Relaxed point defects in Ba5Nb2O11 (C2/c)

Each is one defect in a periodic cell, named by the atoms that it adds and removes. Nearby atoms may have rearranged, and its site needn't be the most stable one. Unless it was free, the lattice is the bulk crystal's, which may come from another functional.

One interstitial N atom (Ba30NNb12O66, charge +1), loosely relaxed in r2SCAN:
109
Lattice="0 -10.4596 0 9.1152 -5.2298 0.0353 -0.5284 0 18.3632" pbc="T T T"
O 0.794 -5.468 0.056
O 4.992 -5.725 0.163
O 7.122 -4.61 0.236
Ba 0.111 -8.233 0.26
Ba 6.072 -8.565 0.399
Ba 3.149 -3.935 0.387
N 7.853 -5.54 0.646
O 8.438 -5.31 1.808
O 8.025 -8.075 1.876
O 1.609 -2.162 2.04
O 4.723 -13.163 2.095
O 5.967 -10.542 2.224
O 1.571 -8.029 2.341
O 7.597 -12.908 2.39
O 4.475 -7.761 2.412
Ba 3.059 -10.42 2.516
O 2.787 -5.303 2.496
Ba 9.002 -10.586 2.604
Ba 5.748 -5.251 2.703
Nb 0.032 -1.954 3.067
Nb 5.999 -12.207 3.161
Nb 2.916 -7.039 3.261
O 7.572 -6.476 4.34
O 0.196 -3.342 4.383
O 0.996 -0.684 4.405
O 4.527 -11.536 4.558
Ba 8.944 -13.848 4.687
O 6.058 -13.738 4.688
O 7.202 -11.285 4.719
Ba 5.837 -8.768 4.684
O 1.445 -6.397 4.682
Ba 2.979 -3.512 4.696
O 3.063 -8.534 4.774
O 4.19 -6.133 4.756
Nb 8.854 -6.835 5.983
Nb 5.863 -12.152 6.13
Nb 2.837 -6.984 6.188
Ba -0.161 -5.201 6.615
Ba 2.814 -10.47 6.671
Ba 5.801 -5.183 6.712
O 7.493 -7.886 6.783
O 1.269 -2.341 6.823
O 8.645 -5.21 6.872
O 4.439 -13.112 6.987
O 5.607 -10.471 7.023
O 2.681 -5.237 6.956
O 1.425 -7.885 7.103
O 7.334 -12.762 7.194
O 4.288 -7.601 7.292
Ba 2.627 -3.501 8.824
Ba 8.814 -13.973 8.907
Ba 6.007 -8.685 8.865
O 8.786 -9.531 9.139
O 3.177 -11.113 9.212
O 1.927 -10.279 9.19
O 6.565 -5.583 9.215
O 0.521 -5.527 9.185
O 5.434 -4.594 9.214
Ba 5.607 -12.261 9.588
Ba 2.717 -6.977 9.585
Ba -0.254 -1.641 9.585
O 4.428 -7.997 11.146
O 7.435 -13.171 11.202
O 6.058 -10.354 11.291
O 3.045 -5.109 11.329
O 1.38 -2.702 11.28
O -0.201 -10.379 11.464
O 1.183 -7.823 11.461
O 7.265 -7.803 11.493
O 4.248 -12.993 11.604
Ba -0.331 -5.186 11.69
Ba 2.65 -10.495 11.769
Ba 5.795 -5.25 11.783
Nb -0.312 -8.658 12.312
Nb 5.764 -8.741 12.286
Nb 2.753 -3.512 12.327
O 4.428 -9.593 13.611
O 1.451 -4.467 13.604
O 7.392 -14.788 13.746
Ba -0.385 -1.723 13.705
O 8.541 -12.405 13.769
Ba 5.726 -12.211 13.77
O 0.974 -9.413 13.847
O 5.629 -7.186 13.788
Ba 2.652 -6.981 13.809
O 2.543 -1.959 13.834
O 7.115 -9.402 13.867
O 4.087 -4.136 13.968
Nb 5.714 -8.719 15.239
Nb 8.56 -14.059 15.279
Nb 2.588 -3.532 15.257
Ba 2.66 -10.415 15.738
Ba -0.413 -5.344 15.748
O 0.836 -2.984 15.819
O 4.078 -8.001 15.978
Ba 5.539 -5.338 16.036
O 5.594 -10.44 16.072
O 0.79 -7.789 16.144
O 2.599 -5.229 16.133
O 7.033 -13.311 16.207
O -0.437 -10.47 16.185
O 6.897 -7.844 16.451
O 3.591 -2.547 16.57
Ba 2.598 -7.264 17.929
Ba -0.022 -1.946 17.859
Ba 5.496 -12.071 18.03
O 1.765 -10.079 18.275
O 7.894 -10.867 18.35
O 3.265 -10.006 18.357

One interstitial N atom (Ba30NNb12O66, charge -2, atomic moments summing to 0.9 μB), loosely relaxed in r2SCAN:
109
Lattice="0 -10.4596 0 9.1152 -5.2298 0.0353 -0.5284 0 18.3632" pbc="T T T"
O 2.254 -10.678 0.044
O 6.897 -4.447 0.037
O 3.438 -9.751 0.055
N 6.489 -5.824 0.056
O 5.035 -5.745 0.064
Ba 3.07 -3.508 0.319
Ba 0.146 -8.78 0.382
Ba 5.876 -8.529 0.403
O 4.793 -13.111 2.05
O 6.033 -10.545 2.101
O 7.899 -8.073 2.06
O 7.667 -12.904 2.349
O 1.719 -7.96 2.281
O 2.901 -5.291 2.33
O 8.978 -5.349 2.277
O 1.597 -2.436 2.302
O 4.624 -7.68 2.482
Ba 0.005 -5.268 2.531
Ba 2.979 -10.456 2.6
Ba 6.028 -5.16 2.551
Nb 6.078 -12.159 3.107
Nb -0.037 -1.806 3.102
Nb 3.029 -6.955 3.231
O 4.568 -11.547 4.491
O 7.581 -6.418 4.52
O 6.139 -13.715 4.636
Ba -0.085 -8.72 4.582
O 1.499 -6.334 4.632
Ba 2.925 -3.482 4.6
O 0.09 -3.305 4.631
O 7.231 -11.25 4.664
Ba 5.973 -8.731 4.659
O 3.122 -8.499 4.741
O 1.182 -0.87 4.674
O 4.169 -6.025 4.782
Nb 5.882 -12.176 6.067
Nb -0.162 -1.735 6.063
Nb 2.84 -6.932 6.17
Ba -0.189 -5.222 6.649
Ba 2.852 -10.451 6.654
Ba 5.923 -5.203 6.65
O 4.436 -13.102 6.905
O 5.648 -10.48 6.944
O 8.705 -5.249 6.897
O 1.436 -7.931 7.004
O 7.5 -7.89 6.964
O 7.314 -12.843 7.145
O 2.576 -5.278 7.101
O 1.219 -2.407 7.204
O 4.281 -7.563 7.28
Ba -0.251 -8.766 8.818
Ba 5.903 -8.72 8.86
Ba 2.898 -3.425 8.94
O 3.364 -10.952 9.189
O 2.031 -10.247 9.188
O 8.07 -10.241 9.219
O 0.184 -5.873 9.195
O 6.537 -5.589 9.2
O 5.357 -4.655 9.192
Ba 5.795 -12.162 9.579
Ba 8.825 -6.95 9.611
Ba 2.672 -6.95 9.595
O 7.536 -13.013 11.236
O 4.521 -7.722 11.227
O 1.42 -2.538 11.235
O 5.638 -10.369 11.42
O 1.291 -8.093 11.422
O 2.599 -5.163 11.38
O 8.676 -5.18 11.437
O 7.339 -8.041 11.484
O 4.274 -2.753 11.454
Ba -0.331 -5.226 11.744
Ba 2.723 -10.525 11.757
Ba 5.738 -5.197 11.77
Nb -0.296 -8.719 12.281
Nb 5.747 -8.704 12.342
Nb 2.719 -3.5 12.394
O 7.288 -14.541 13.708
O 4.238 -9.294 13.707
O -0.182 -7.187 13.718
O 1.108 -4.085 13.691
Ba -0.378 -1.733 13.735
Ba 5.66 -12.212 13.799
O 0.85 -9.678 13.794
O 5.906 -7.207 13.85
Ba 2.641 -6.997 13.805
O 4.002 -4.43 13.792
O 2.83 -1.856 13.805
O 6.914 -9.684 13.855
Nb 8.623 -14.009 15.241
Nb 2.579 -3.495 15.166
Nb 5.613 -8.779 15.295
Ba 2.558 -10.493 15.842
Ba -0.395 -5.234 15.752
Ba 5.535 -5.222 15.885
O 2.369 -5.244 15.98
O 7.293 -12.92 16.06
O 5.286 -10.478 16.118
O 8.366 -5.213 16.121
O 1.179 -2.551 16.147
O 1.034 -8.151 16.161
O 4.231 -7.796 16.16
O 7.085 -8.3 16.411
O 4.02 -2.845 16.355
Ba 5.731 -12.247 17.983
Ba 2.315 -6.904 17.967
Ba -0.516 -1.754 17.969
O -0.525 -6.08 18.329
O 0.3 -4.835 18.354

One interstitial N atom (Ba30NNb12O66, atomic moments summing to 0.7 μB), loosely relaxed in r2SCAN:
109
Lattice="0 -10.4596 0 9.1152 -5.2298 0.0353 -0.5284 0 18.3632" pbc="T T T"
O 2.274 -10.723 0.032
O 3.471 -9.816 0.048
N 6.454 -5.716 0.045
O 6.817 -4.42 0.037
O 5.096 -5.783 0.069
Ba 0.144 -8.792 0.39
Ba 5.854 -8.598 0.412
Ba 3.057 -3.495 0.417
O 7.872 -8.042 2.024
O 4.817 -13.137 2.058
O 6.069 -10.569 2.081
O 1.751 -7.962 2.22
O 7.675 -12.928 2.34
O 8.939 -5.354 2.258
O 2.962 -5.301 2.304
O 1.571 -2.445 2.302
O 4.647 -7.68 2.475
Ba 0.001 -5.262 2.531
Ba 2.971 -10.471 2.615
Ba 6.002 -5.168 2.73
Nb 6.097 -12.167 3.111
Nb -0.063 -1.805 3.102
Nb 3.034 -6.97 3.216
O 4.588 -11.543 4.476
O 7.569 -6.409 4.525
O 6.138 -13.735 4.638
Ba -0.079 -8.712 4.599
O 1.52 -6.325 4.589
Ba 2.897 -3.487 4.632
O 0.053 -3.303 4.623
O 7.247 -11.278 4.659
Ba 5.975 -8.742 4.67
O 3.111 -8.502 4.722
O 1.168 -0.874 4.657
O 4.196 -6.037 4.77
Nb 5.885 -12.177 6.063
Nb 2.85 -6.934 6.149
Nb -0.168 -1.733 6.059
Ba -0.186 -5.23 6.649
Ba 2.844 -10.448 6.653
Ba 5.931 -5.212 6.666
O 4.425 -13.094 6.886
O 5.655 -10.481 6.934
O 8.719 -5.248 6.899
O 1.425 -7.902 6.984
O 7.499 -7.871 6.98
O 2.584 -5.264 7.051
O 7.305 -12.844 7.151
O 1.224 -2.406 7.188
O 4.269 -7.568 7.279
Ba 8.857 -13.995 8.847
Ba 2.91 -3.441 8.845
Ba 5.897 -8.732 8.851
O 3.382 -10.926 9.202
O 2.074 -10.176 9.2
O 8.082 -10.233 9.226
O 0.205 -5.853 9.213
O 6.563 -5.541 9.212
O 5.391 -4.602 9.192
Ba 5.805 -12.149 9.568
Ba 2.651 -6.992 9.566
Ba 8.814 -6.951 9.589
O 4.511 -7.746 11.215
O 1.436 -2.548 11.236
O 7.51 -13.038 11.265
O 2.676 -5.148 11.342
O 5.682 -10.383 11.459
O 1.279 -8.054 11.471
O 7.342 -8.027 11.497
O 8.717 -5.191 11.454
O 4.274 -2.739 11.471
Ba 5.754 -5.215 11.736
Ba 2.719 -10.5 11.757
Ba 8.752 -10.473 11.783
Nb -0.304 -8.729 12.297
Nb 5.743 -8.694 12.338
Nb 2.722 -3.508 12.298
O 7.268 -14.577 13.726
O 4.244 -9.305 13.706
O -0.229 -7.195 13.748
O 1.229 -4.107 13.668
Ba -0.381 -1.74 13.718
Ba 5.681 -12.186 13.767
O 0.839 -9.677 13.825
O 5.882 -7.186 13.839
Ba 2.614 -6.994 13.807
O 3.932 -4.371 13.809
O 2.805 -1.949 13.818
O 6.938 -9.636 13.886
Nb 2.586 -3.477 15.249
Nb 8.603 -14.016 15.261
Nb 5.609 -8.769 15.295
Ba 5.559 -5.24 15.717
Ba 2.556 -10.459 15.831
Ba -0.416 -5.242 15.762
O 2.37 -5.223 16.006
O 7.254 -12.95 16.085
O 5.276 -10.464 16.118
O 4.215 -7.767 16.137
O 1.147 -2.577 16.114
O 1.01 -8.15 16.186
O 8.331 -5.214 16.165
O 7.047 -8.255 16.45
O 4.003 -2.872 16.385
Ba 5.728 -12.183 18.006
Ba 2.297 -6.915 17.974
Ba -0.467 -1.794 17.997
O -0.527 -6.077 18.319
O 0.318 -4.847 18.349

One interstitial Ni atom (Ba30Nb12NiO66, charge +2), loosely relaxed in r2SCAN:
109
Lattice="0 -10.4596 0 9.1152 -5.2298 0.0353 -0.5284 0 18.3632" pbc="T T T"
O 8.443 -10.686 0.047
O 0.621 -4.688 0.03
O 2.323 -10.936 0.063
O 3.076 -9.642 0.1
Ba 6.086 -8.973 0.318
Ba 0.306 -8.902 0.322
Ba 3.021 -3.479 0.365
O 5.752 -10.821 2.01
O 1.688 -7.477 1.952
O 7.789 -7.887 2.1
O 4.622 -7.644 2.126
O 7.575 -13.106 2.205
Ba 6.453 -5.483 2.213
O 4.641 -2.93 2.327
O 3.163 -5.126 2.415
O 1.567 -2.577 2.431
O 0.06 -0.112 2.352
Ba 0.053 -5.279 2.538
Ba 3.001 -10.586 2.608
Nb 6.107 -12.317 3.105
Nb 3.113 -6.994 3.082
Nb 0.015 -1.849 3.193
Ni 4.441 -4.345 3.52
O 3.103 -8.449 4.459
O 1.564 -6.268 4.533
O 5.846 -3.491 4.53
O 7.255 -11.565 4.572
O 4.579 -11.54 4.556
O 7.614 -6.279 4.613
O 4.269 -5.925 4.584
Ba 8.908 -14.013 4.696
Ba 5.953 -8.658 4.703
O 8.977 -8.561 4.699
O 1.17 -0.96 4.8
Ba 2.518 -3.327 5.082
Nb 2.743 -6.883 6.049
Nb 5.761 -12.21 6.072
Nb 8.787 -6.911 6.198
Ba 8.757 -10.462 6.717
Ba 2.845 -10.35 6.656
Ba 5.812 -5.218 6.715
O 5.797 -10.526 6.906
O 1.388 -7.92 6.857
O 4.296 -7.69 6.852
O 4.355 -13.054 7.018
O 7.257 -13.034 6.983
O 7.359 -7.878 7
O 2.631 -5.29 7.048
O 8.694 -5.279 7.146
O 1.086 -2.505 7.221
Ba 5.628 -8.774 8.861
Ba -0.16 -8.614 8.861
Ba 2.786 -3.45 8.956
O 2.75 -9.536 9.134
O 3.525 -10.815 9.163
O 8.054 -10.262 9.227
O 0.295 -5.699 9.167
O 5.005 -4.935 9.219
O 6.137 -5.921 9.252
Ba 5.792 -12.185 9.592
Ba 8.604 -7.038 9.618
Ba 2.77 -6.852 9.607
O 7.413 -13.267 11.196
O -0.025 -10.363 11.232
O 1.312 -2.749 11.173
O 4.388 -7.914 11.307
O 1.169 -7.812 11.425
O 4.17 -2.618 11.435
O 5.879 -10.404 11.467
O 2.854 -5.165 11.508
O 7.285 -7.889 11.585
Ba 2.73 -10.421 11.716
Ba 8.767 -10.474 11.795
Ba 5.673 -5.215 11.789
Nb -0.296 -8.75 12.25
Nb 2.67 -3.445 12.333
Nb 5.748 -8.714 12.368
O 7.496 -14.868 13.636
O 8.665 -12.406 13.728
Ba 5.675 -12.165 13.746
O 4.371 -9.577 13.744
O 1.326 -4.291 13.707
O 2.543 -1.904 13.749
O 1.032 -9.391 13.833
O 5.607 -7.188 13.819
Ba 2.642 -6.957 13.755
Ba -0.358 -1.741 13.762
O 4.041 -4.108 13.906
O 7.041 -9.456 13.969
Nb -0.42 -8.705 15.184
Nb 5.591 -8.786 15.297
Nb 2.591 -3.452 15.265
Ba 5.704 -5.276 15.707
Ba -0.398 -5.238 15.799
O 7.052 -13.204 15.881
Ba 2.59 -10.467 15.853
O 0.973 -2.722 16.023
O -0.423 -10.366 16.131
O 4.014 -7.98 16.077
O 2.556 -5.119 16.177
O 5.514 -10.408 16.306
O 0.779 -7.748 16.332
O 6.822 -7.841 16.433
O 3.775 -2.479 16.4
Ba 5.797 -12.527 17.938
Ba 2.668 -6.932 17.939
Ba -0.466 -1.831 17.935
O 4.951 -4.865 18.239
O 6.453 -4.781 18.19

One interstitial Ni atom (Ba30Nb12NiO66), loosely relaxed in r2SCAN:
109
Lattice="0 -10.4596 0 9.1152 -5.2298 0.0353 -0.5284 0 18.3632" pbc="T T T"
O 2.371 -11.058 0.054
O 3.226 -9.822 0.087
Ba 0.422 -9.061 0.369
Ba 3.162 -3.513 0.394
O 7.182 -4.527 0.548
Ba 5.96 -9.078 0.563
O 7.643 -7.178 1.65
O 4.793 -12.65 1.959
O 1.616 -7.494 2.018
O 1.303 -2.618 2.172
O 7.661 -12.849 2.321
O 4.499 -7.786 2.305
O 3.203 -5.164 2.424
O 0.372 -10.386 2.549
Ba 0.071 -5.239 2.5
Ba 3.007 -10.564 2.681
O 6.47 -10.313 2.651
Ba 5.921 -5.151 2.699
Nb 8.973 -6.911 3.051
Nb 6.164 -12.119 3.212
Nb 3.017 -6.95 3.155
O 2.759 -8.501 4.536
O 8.794 -8.484 4.451
O 7.67 -6.12 4.503
O 5.847 -13.708 4.557
O 4.718 -11.28 4.602
Ba -0.098 -8.705 4.601
O 1.606 -6.087 4.601
Ba 2.861 -3.51 4.658
O 1.321 -1.211 4.71
Ba 5.882 -8.715 4.752
O 4.279 -6.28 4.794
O 7.417 -11.651 4.918
Nb -0.156 -1.785 5.997
Nb 2.776 -6.945 6.105
Nb 5.856 -12.205 6.15
Ba 2.849 -10.44 6.642
Ba 5.966 -5.263 6.622
Ba 8.907 -10.419 6.727
O 4.188 -12.946 6.791
O 7.371 -7.792 6.85
O 1.22 -7.76 6.903
O 8.906 -5.343 6.947
O 5.905 -10.569 7.107
O 4.076 -7.998 7.056
O 2.752 -5.366 7.17
O 1.064 -2.723 7.162
O 6.92 -13.281 7.34
Ba -0.249 -8.791 8.801
Ba 5.808 -8.517 8.839
Ba 3.023 -3.405 8.806
O 5.081 -5.687 9.105
O 8.83 -11.257 9.24
O 3.546 -10.709 9.205
O 2.221 -9.994 9.191
O 6.568 -5.805 9.186
O 8.09 -9.953 9.257
Ba 2.713 -7.078 9.538
Ba 8.837 -7.03 9.532
Ba 5.984 -11.879 9.633
O 1.374 -2.843 11.072
O 7.323 -13.467 11.158
O 4.37 -8.157 11.33
O 2.949 -5.216 11.308
O 4.243 -2.637 11.296
O -0.004 -10.463 11.382
O 1.098 -7.814 11.416
O 7.245 -7.849 11.591
Ba 2.744 -10.45 11.748
Ba 5.74 -5.288 11.672
Ba -0.272 -5.235 11.725
O 6.144 -10.472 11.778
Nb 2.778 -3.517 12.188
Nb 8.76 -14.002 12.274
Nb 5.782 -8.718 12.488
O 1.384 -4.362 13.543
O 7.474 -14.927 13.645
O 2.587 -1.968 13.627
Ba -0.272 -1.729 13.619
O 8.596 -12.462 13.702
Ba 2.616 -7.008 13.715
O 4.069 -4.161 13.743
Ba 5.655 -12.227 13.782
O 5.45 -7.168 13.845
O 4.494 -9.698 13.85
O 1.032 -9.421 13.858
O 7.112 -9.123 14.245
Nb 2.574 -3.54 15.135
Nb -0.433 -8.837 15.196
Nb 5.503 -8.708 15.46
Ba 5.614 -5.165 15.601
Ba -0.377 -5.37 15.727
Ba 2.601 -10.578 15.85
O 0.969 -2.781 15.825
O 7.047 -13.261 15.894
O 3.742 -8.137 15.917
O 2.471 -5.242 15.935
O 8.646 -5.262 16.161
O 3.853 -2.633 16.249
O 0.72 -7.831 16.315
O 5.564 -10.34 16.417
O 6.231 -7.533 16.921
Ba 2.601 -6.979 17.935
Ba -0.378 -2.16 17.857
Ba 5.843 -12.621 18.018
O 4.505 -5.273 17.994
O 7.954 -10.112 18.278
Ni 6.069 -6.084 18.341
O 0.337 -4.854 18.289

One interstitial Ni atom (Ba30Nb12NiO66, charge -2), loosely relaxed in r2SCAN:
109
Lattice="0 -10.4596 0 9.1152 -5.2298 0.0353 -0.5284 0 18.3632" pbc="T T T"
O 2.32 -10.879 0.009
O 3.544 -10.016 0.045
O 6.731 -3.936 0.046
O 5.308 -6.425 0.085
Ba 9.103 -13.936 0.426
Ba 5.875 -8.764 0.415
Ba 2.983 -3.449 0.395
Ni 5.662 -13.666 1.302
O 7.739 -7.83 2.024
O 1.629 -7.803 2.16
O 0.079 -0.135 2.201
O 4.403 -12.844 2.349
O 3.183 -5.36 2.277
O 1.445 -2.694 2.325
O 6.21 -10.512 2.383
Ba 6.012 -5.617 2.446
O 7.782 -12.902 2.544
O 4.455 -8.01 2.531
Ba 2.982 -10.481 2.627
Ba -0.067 -5.251 2.554
Nb -0.037 -1.8 3.117
Nb 6.089 -12.227 3.214
Nb 2.972 -6.997 3.217
O 7.684 -6.211 4.517
Ba -0.122 -8.766 4.593
O 8.909 -8.572 4.647
O 1.624 -6.147 4.573
Ba 2.997 -3.533 4.57
O 5.921 -13.755 4.68
O 4.66 -11.328 4.662
Ba 5.973 -8.829 4.67
O 2.757 -8.574 4.733
O 1.27 -1.092 4.674
O 4.319 -6.371 4.794
O 7.333 -11.47 4.856
Nb 5.872 -12.196 6.145
Nb 2.854 -7.041 6.15
Nb 8.906 -6.995 6.083
Ba -0.114 -5.241 6.639
Ba 5.904 -5.204 6.642
Ba 2.862 -10.539 6.666
O 4.31 -13.028 6.929
O 7.339 -7.728 6.914
O 8.858 -5.288 6.939
O 1.238 -7.678 6.989
O 2.858 -5.322 6.995
O 5.801 -10.573 7.175
O 1.105 -2.611 7.155
O 7.152 -13.092 7.287
O 4.071 -7.943 7.32
Ba -0.196 -8.785 8.815
Ba 2.802 -3.531 8.845
Ba 5.979 -8.675 8.872
O 3.222 -11.141 9.233
O 1.99 -10.289 9.186
O 8.429 -9.796 9.2
O 6.52 -5.545 9.222
O 0.545 -5.416 9.223
O 5.2 -4.82 9.214
Ba 5.695 -12.258 9.539
Ba 2.721 -6.935 9.575
Ba -0.266 -1.705 9.552
O 7.624 -12.957 11.114
O 4.588 -7.74 11.105
O 5.818 -10.353 11.294
O 1.424 -2.64 11.253
O -0.313 -10.375 11.422
O 1.362 -8.054 11.453
O 7.363 -7.91 11.528
O 2.8 -5.199 11.487
O 4.303 -2.745 11.519
Ba 2.652 -10.495 11.751
Ba 8.773 -10.384 11.762
Ba 5.765 -5.249 11.795
Nb 5.76 -8.718 12.274
Nb -0.287 -8.642 12.259
Nb 2.738 -3.501 12.349
O 4.243 -9.279 13.514
O 7.312 -14.501 13.617
Ba 5.666 -12.174 13.735
O -0.166 -7.136 13.672
O 1.257 -4.161 13.696
O 6.969 -9.562 13.817
O 5.814 -7.151 13.824
Ba 2.637 -6.918 13.805
Ba 8.697 -6.932 13.77
O 2.734 -1.903 13.788
O 0.836 -9.624 13.86
O 3.952 -4.277 13.934
Nb 8.575 -13.998 15.231
Nb 5.569 -8.657 15.214
Nb 2.587 -3.43 15.282
Ba -0.389 -5.206 15.724
Ba 2.54 -10.412 15.819
O 5.212 -10.436 15.805
O 7.202 -12.838 15.867
O 4.028 -7.876 15.987
O 1.026 -2.57 16.028
O 0.889 -8.047 16.233
O 2.423 -5.121 16.167
O 8.243 -5.146 16.199
Ba 5.453 -5.212 16.313
O 3.888 -2.643 16.408
O 6.938 -8.186 16.455
Ba 5.805 -11.884 17.762
Ba -0.497 -1.785 17.995
Ba 2.405 -6.953 18.065
O 8.192 -10.979 18.332
O 0.234 -4.805 18.358

One interstitial Ni atom (Ba30Nb12NiO66, charge -1, atomic moments summing to 0.9 μB), loosely relaxed in r2SCAN:
109
Lattice="0 -10.4596 0 9.1152 -5.2298 0.0353 -0.5284 0 18.3632" pbc="T T T"
O 2.271 -10.882 0.025
O 0.723 -5.05 0.01
O 7.49 -4.951 0.042
O 8.558 -11.084 0.054
O 3.158 -9.679 0.11
Ba 0.353 -8.773 0.39
Ba 2.925 -3.441 0.393
Ba 5.998 -9.183 0.507
O 4.679 -12.539 1.861
O 7.723 -7.715 2.014
O 4.473 -7.868 2.232
O 7.45 -13.151 2.271
O 1.546 -7.643 2.32
O 0.212 -10.516 2.418
O 3.166 -5.221 2.371
Ba 6.125 -5.246 2.42
O 1.47 -2.646 2.4
O 6.478 -10.422 2.621
Ba 0.04 -5.288 2.594
Ba 2.928 -10.506 2.667
Nb -0.072 -1.791 3.149
Nb 6.048 -12.2 3.156
Nb 3.1 -6.933 3.173
O 5.756 -13.762 4.534
O 4.699 -11.336 4.569
Ba -0.06 -8.754 4.552
O 8.903 -8.559 4.65
O 2.859 -8.542 4.646
O 7.706 -6.172 4.584
O 1.666 -6.089 4.635
Ba 5.961 -8.724 4.693
O 4.359 -6.341 4.723
Ba 2.906 -3.537 4.681
O 7.442 -11.74 4.821
O 1.305 -1.121 4.799
Nb 5.906 -12.249 6.1
Nb 2.821 -6.991 6.101
Nb -0.16 -1.768 6.1
Ba 2.921 -10.462 6.649
Ba 5.926 -5.279 6.635
Ba -0.18 -5.222 6.641
O 4.284 -12.94 6.909
O 7.373 -7.779 6.94
O 1.273 -7.745 6.929
O 5.941 -10.569 6.997
O 2.872 -5.32 7.034
O 8.906 -5.344 7.086
O 4.166 -7.888 7.166
O 1.075 -2.699 7.246
O 7.066 -13.229 7.283
Ba -0.145 -8.733 8.821
Ba 2.912 -3.505 8.829
Ba 5.85 -8.727 8.861
O 3.618 -10.638 9.22
O 8.173 -10.08 9.227
O 2.358 -9.827 9.182
O 6.341 -5.86 9.213
O 0.326 -5.666 9.198
O 5.092 -5.035 9.169
Ba 2.768 -6.959 9.529
Ba 5.808 -12.085 9.567
Ba 8.732 -7.024 9.552
O 7.408 -13.304 11.106
O 1.373 -2.708 11.11
O -0.031 -10.403 11.298
O 4.4 -8.025 11.294
O 4.215 -13.027 11.408
O 1.155 -7.792 11.399
O 2.898 -5.158 11.388
O 6.043 -10.427 11.621
O 7.272 -7.843 11.589
Ba 2.728 -10.43 11.734
Ba -0.3 -5.24 11.725
Ba 5.716 -5.235 11.696
Nb -0.316 -8.733 12.202
Nb 2.724 -3.464 12.248
Nb 5.775 -8.702 12.429
O 7.46 -14.856 13.557
O 1.303 -4.264 13.585
O 8.626 -12.411 13.685
Ba 2.6 -6.962 13.744
O 2.51 -1.912 13.72
Ba -0.294 -1.719 13.666
Ba 5.624 -12.15 13.773
O 4.438 -9.636 13.783
O 1.047 -9.369 13.774
O 5.496 -7.144 13.822
O 4.017 -4.099 13.778
O 7.078 -9.217 14.131
Nb -0.412 -8.76 15.141
Nb 2.481 -3.482 15.205
Nb 5.508 -8.724 15.396
Ba 5.657 -5.093 15.449
O 7.056 -13.234 15.83
Ba 8.643 -10.574 15.865
Ba 2.564 -10.5 15.872
O 3.794 -8.089 15.947
O 2.475 -5.227 15.925
O -0.421 -0.026 15.91
O 0.899 -2.806 16.025
O 5.571 -10.37 16.339
O 0.778 -7.824 16.264
O 3.791 -2.576 16.266
O 6.38 -7.61 16.774
Ni 5.631 -6.212 17.896
Ba 5.766 -12.915 18.011
Ba 2.582 -6.876 17.976
Ba 8.572 -6.944 18.036
O 4.338 -4.975 18.361

One interstitial Ni atom (Ba30Nb12NiO66, charge +1, atomic moments summing to 1 μB), loosely relaxed in r2SCAN:
109
Lattice="0 -10.4596 0 9.1152 -5.2298 0.0353 -0.5284 0 18.3632" pbc="T T T"
O 5.321 -5.491 0.113
O 6.632 -4.745 0.162
Ba 9.045 -13.875 0.353
Ba 5.95 -8.737 0.353
Ba 3.091 -3.58 0.408
Ni 7.504 -6.093 1.134
O 7.808 -7.842 1.89
O 1.716 -7.928 1.999
O 4.746 -13.034 2.062
O 9.013 -5.267 2.166
O 7.613 -12.881 2.337
O 6.056 -10.45 2.259
O 1.501 -2.487 2.262
O 4.544 -7.674 2.355
O 2.94 -5.289 2.351
Ba 2.991 -10.499 2.53
Ba -0.053 -5.202 2.521
Ba 5.669 -5.084 2.876
Nb -0.03 -1.732 3.111
Nb 6.058 -12.125 3.153
Nb 2.919 -7.033 3.164
O 4.519 -11.518 4.509
O 1.446 -6.355 4.52
O 7.544 -6.336 4.479
O -0.053 -3.268 4.548
Ba 8.935 -13.933 4.631
Ba 5.9 -8.719 4.617
O 3.026 -8.511 4.642
O 1.132 -0.864 4.579
O 6.07 -13.696 4.657
O 7.209 -11.278 4.701
Ba 2.811 -3.457 4.694
O 4.139 -6.085 4.77
Nb 5.823 -12.144 6.095
Nb 8.844 -6.953 6.076
Nb 2.793 -6.931 6.122
Ba 2.782 -10.43 6.634
Ba 8.875 -10.466 6.679
Ba 5.866 -5.196 6.679
O 5.598 -10.448 6.939
O 1.339 -7.892 6.923
O 8.694 -5.238 6.873
O 4.368 -2.631 6.901
O 7.412 -7.839 6.952
O 2.535 -5.251 6.996
O 1.174 -2.432 7.083
O 7.252 -12.833 7.16
O 4.187 -7.6 7.254
Ba 8.806 -13.994 8.848
Ba 2.876 -3.454 8.829
Ba 5.843 -8.736 8.857
O 3.388 -10.851 9.186
O 2.077 -10.101 9.195
O 8.107 -10.143 9.217
O 0.201 -5.806 9.205
O 6.598 -5.523 9.204
O 5.5 -4.5 9.182
Ba 5.796 -12.148 9.582
Ba 2.598 -7.028 9.566
Ba 8.801 -6.959 9.579
O 4.446 -7.878 11.191
O 1.406 -2.692 11.163
O 7.478 -13.126 11.289
O 2.954 -5.136 11.265
O -0.172 -10.41 11.415
O 4.271 -13.084 11.488
O 5.864 -10.396 11.479
O 7.292 -7.886 11.486
O 1.235 -7.879 11.556
Ba 5.754 -5.216 11.737
Ba 2.725 -10.493 11.751
Ba 8.745 -10.486 11.787
Nb -0.297 -8.739 12.324
Nb 5.754 -8.694 12.326
Nb 2.742 -3.514 12.255
O 1.403 -4.367 13.577
O 7.399 -14.76 13.724
O 4.341 -9.445 13.692
Ba -0.358 -1.739 13.711
Ba 5.725 -12.211 13.761
O 5.709 -7.163 13.821
Ba 2.687 -6.986 13.781
O 2.687 -1.974 13.76
O 8.712 -12.43 13.862
O 0.976 -9.507 13.889
O 7.079 -9.444 13.891
O 4.068 -4.261 13.851
Nb 2.664 -3.553 15.199
Nb 8.654 -14.013 15.296
Nb 5.661 -8.731 15.27
Ba 2.666 -10.478 15.765
Ba -0.393 -5.276 15.753
Ba 5.685 -5.279 15.85
O 1.015 -2.81 15.85
O 7.113 -13.232 16.145
O 5.534 -10.462 16.071
O 4.114 -7.944 16.124
O 2.525 -5.246 16.077
O 8.546 -5.247 16.188
O 0.872 -7.985 16.389
O 3.886 -2.729 16.406
O 6.933 -7.948 16.465
Ba -0.164 -1.934 17.836
Ba 5.613 -12.143 18.009
Ba 2.551 -6.971 17.991
O 2.052 -11.058 18.32
O 8.031 -10.91 18.349
O 0.254 -4.994 18.34
O 3.266 -10.191 18.359
